Relaxed surfaces of CaTiO3 (Pnma)

Miller indices refer to the conventional cell with roughly a = 5.4 Å, b = 7.6 Å, c = 5.4 Å. A slab's termination, or an adsorbate's site, needn't be the most stable one. Unless it was free, the lattice is the bulk crystal's, which may come from another functional.

A (001) slab with O added as an adsorbate (Ca8O25Ti8), relaxed in r2SCAN with the first 27 atoms held:
41
Lattice="5.4512 0 0 0 7.6238 0 0 0 25.3083" pbc="T T F"
O 4.446 0.058 6.454
O 4.446 3.754 6.454
O 2.485 5.718 6.947
Ca 0.121 5.718 7.126
Ca 0.151 1.906 7.358
O 2.519 1.906 7.395
Ti 2.966 3.86 7.394
Ti 2.966 7.575 7.394
O 1.033 3.991 8.429
O 1.033 7.445 8.429
O 3.725 4.048 9.024
O 3.725 7.387 9.024
O 5.242 1.906 9.666
Ti 0.083 0.011 10
Ti 0.083 3.801 10
Ca 2.927 1.906 10.109
Ca 2.528 5.718 10.11
O 0.053 5.718 10.396
O 1.538 0.287 11.137
O 1.538 3.525 11.137
O 4.264 0.287 11.671
O 4.264 3.525 11.671
O 2.778 5.718 12.413
Ca 0.202 1.906 12.699
Ca 5.253 5.718 12.698
Ti 2.809 0.011 12.808
Ti 2.809 3.801 12.808
O 2.48 1.92 13.139
O 1.044 4.161 13.842
O 1.042 7.303 13.836
O 3.785 3.939 14.397
O 3.791 7.488 14.356
O 0.166 1.947 15.079
Ti 0.234 3.968 15.445
Ca 2.714 1.898 15.5
Ti 0.223 7.522 15.49
Ca 2.825 5.735 15.603
O 5.138 5.736 15.915
O 4.869 1.652 16.314
O 1.677 3.825 16.411
O 1.712 7.609 16.398

A (001) slab with O added as an adsorbate (Ca8O25Ti8), relaxed in r2SCAN with the first 27 atoms held:
41
Lattice="5.4512 0 0 0 7.6238 0 0 0 25.3083" pbc="T T F"
O 4.446 0.058 6.454
O 4.446 3.754 6.454
O 2.485 5.718 6.947
Ca 0.121 5.718 7.126
Ca 0.151 1.906 7.358
O 2.519 1.906 7.395
Ti 2.966 3.86 7.394
Ti 2.966 7.575 7.394
O 1.033 3.991 8.429
O 1.033 7.445 8.429
O 3.725 4.048 9.024
O 3.725 7.387 9.024
O 5.242 1.906 9.666
Ti 0.083 0.011 10
Ti 0.083 3.801 10
Ca 2.927 1.906 10.109
Ca 2.528 5.718 10.11
O 0.053 5.718 10.396
O 1.538 0.287 11.137
O 1.538 3.525 11.137
O 4.264 0.287 11.671
O 4.264 3.525 11.671
O 2.778 5.718 12.413
Ca 0.202 1.906 12.699
Ca 5.253 5.718 12.698
Ti 2.809 0.011 12.808
Ti 2.809 3.801 12.808
O 2.475 1.905 13.131
O 1.052 4.165 13.851
O 1.053 7.267 13.852
O 3.79 3.922 14.377
O 3.788 7.517 14.383
O 0.235 1.899 15.025
Ca 2.715 1.909 15.497
Ti 0.222 3.921 15.476
Ti 0.224 7.505 15.469
Ca 2.805 5.715 15.573
O 5.133 5.716 15.892
O 4.909 1.949 16.269
O 1.689 3.825 16.413
O 1.683 7.613 16.414

A (001) slab with O added as an adsorbate (Ca8O25Ti8), relaxed in r2SCAN with the first 27 atoms held:
41
Lattice="5.4512 0 0 0 7.6238 0 0 0 25.3083" pbc="T T F"
O 4.446 0.058 6.454
O 4.446 3.754 6.454
O 2.485 5.718 6.947
Ca 0.121 5.718 7.126
Ca 0.151 1.906 7.358
O 2.519 1.906 7.395
Ti 2.966 3.86 7.394
Ti 2.966 7.575 7.394
O 1.033 3.991 8.429
O 1.033 7.445 8.429
O 3.725 4.048 9.024
O 3.725 7.387 9.024
O 5.242 1.906 9.666
Ti 0.083 0.011 10
Ti 0.083 3.801 10
Ca 2.927 1.906 10.109
Ca 2.528 5.718 10.11
O 0.053 5.718 10.396
O 1.538 0.287 11.137
O 1.538 3.525 11.137
O 4.264 0.287 11.671
O 4.264 3.525 11.671
O 2.778 5.718 12.413
Ca 0.202 1.906 12.699
Ca 5.253 5.718 12.698
Ti 2.809 0.011 12.808
Ti 2.809 3.801 12.808
O 2.539 1.896 13.131
O 1.012 4.049 13.743
O 1.043 7.369 13.815
O 3.74 3.986 14.375
O 3.767 7.448 14.436
O 5.254 1.93 15.235
Ca 2.882 1.958 15.424
Ti 0.239 3.834 15.362
Ti 0.097 7.561 15.418
Ca 2.809 5.658 15.662
O 5.216 5.671 15.755
O 1.709 3.732 16.33
O 1.841 0.071 16.375
O 0.657 0.203 17.206

A (001) slab with O added as an adsorbate (Ca8O25Ti8), relaxed in r2SCAN with the first 27 atoms held:
41
Lattice="5.4512 0 0 0 7.6238 0 0 0 25.3083" pbc="T T F"
O 4.446 0.058 6.454
O 4.446 3.754 6.454
O 2.485 5.718 6.947
Ca 0.121 5.718 7.126
Ca 0.151 1.906 7.358
O 2.519 1.906 7.395
Ti 2.966 3.86 7.394
Ti 2.966 7.575 7.394
O 1.033 3.991 8.429
O 1.033 7.445 8.429
O 3.725 4.048 9.024
O 3.725 7.387 9.024
O 5.242 1.906 9.666
Ti 0.083 0.011 10
Ti 0.083 3.801 10
Ca 2.927 1.906 10.109
Ca 2.528 5.718 10.11
O 0.053 5.718 10.396
O 1.538 0.287 11.137
O 1.538 3.525 11.137
O 4.264 0.287 11.671
O 4.264 3.525 11.671
O 2.778 5.718 12.413
Ca 0.202 1.906 12.699
Ca 5.253 5.718 12.698
Ti 2.809 0.011 12.808
Ti 2.809 3.801 12.808
O 2.535 1.925 13.16
O 0.995 7.404 13.749
O 0.988 4.048 13.798
O 3.812 4.043 14.356
O 3.749 7.424 14.382
O 5.253 1.91 15.331
Ti 0.116 3.873 15.359
Ti 0.248 7.584 15.379
Ca 2.896 1.894 15.522
Ca 2.874 5.714 15.817
O 5.254 5.728 15.828
O 1.71 0.07 16.345
O 1.645 3.726 16.409
O 2.936 3.709 17.023

A (001) slab with O added as an adsorbate (Ca8O25Ti8), relaxed in r2SCAN with the first 27 atoms held:
41
Lattice="5.4512 0 0 0 7.6238 0 0 0 25.3083" pbc="T T F"
O 4.446 0.058 6.454
O 4.446 3.754 6.454
O 2.485 5.718 6.947
Ca 0.121 5.718 7.126
Ca 0.151 1.906 7.358
O 2.519 1.906 7.395
Ti 2.966 3.86 7.394
Ti 2.966 7.575 7.394
O 1.033 3.991 8.429
O 1.033 7.445 8.429
O 3.725 4.048 9.024
O 3.725 7.387 9.024
O 5.242 1.906 9.666
Ti 0.083 0.011 10
Ti 0.083 3.801 10
Ca 2.927 1.906 10.109
Ca 2.528 5.718 10.11
O 0.053 5.718 10.396
O 1.538 0.287 11.137
O 1.538 3.525 11.137
O 4.264 0.287 11.671
O 4.264 3.525 11.671
O 2.778 5.718 12.413
Ca 0.202 1.906 12.699
Ca 5.253 5.718 12.698
Ti 2.809 0.011 12.808
Ti 2.809 3.801 12.808
O 2.53 1.923 13.152
O 0.992 4.03 13.778
O 1.002 7.392 13.805
O 3.753 4.037 14.408
O 3.767 7.424 14.353
Ca 2.891 1.903 15.446
O 5.217 1.926 15.351
Ti 0.243 3.758 15.378
Ti 0.223 0.05 15.474
Ca 2.743 5.793 15.715
O 5.411 5.7 15.773
O 1.716 0.175 16.365
O 1.694 3.688 16.35
O 4.689 6.466 16.791
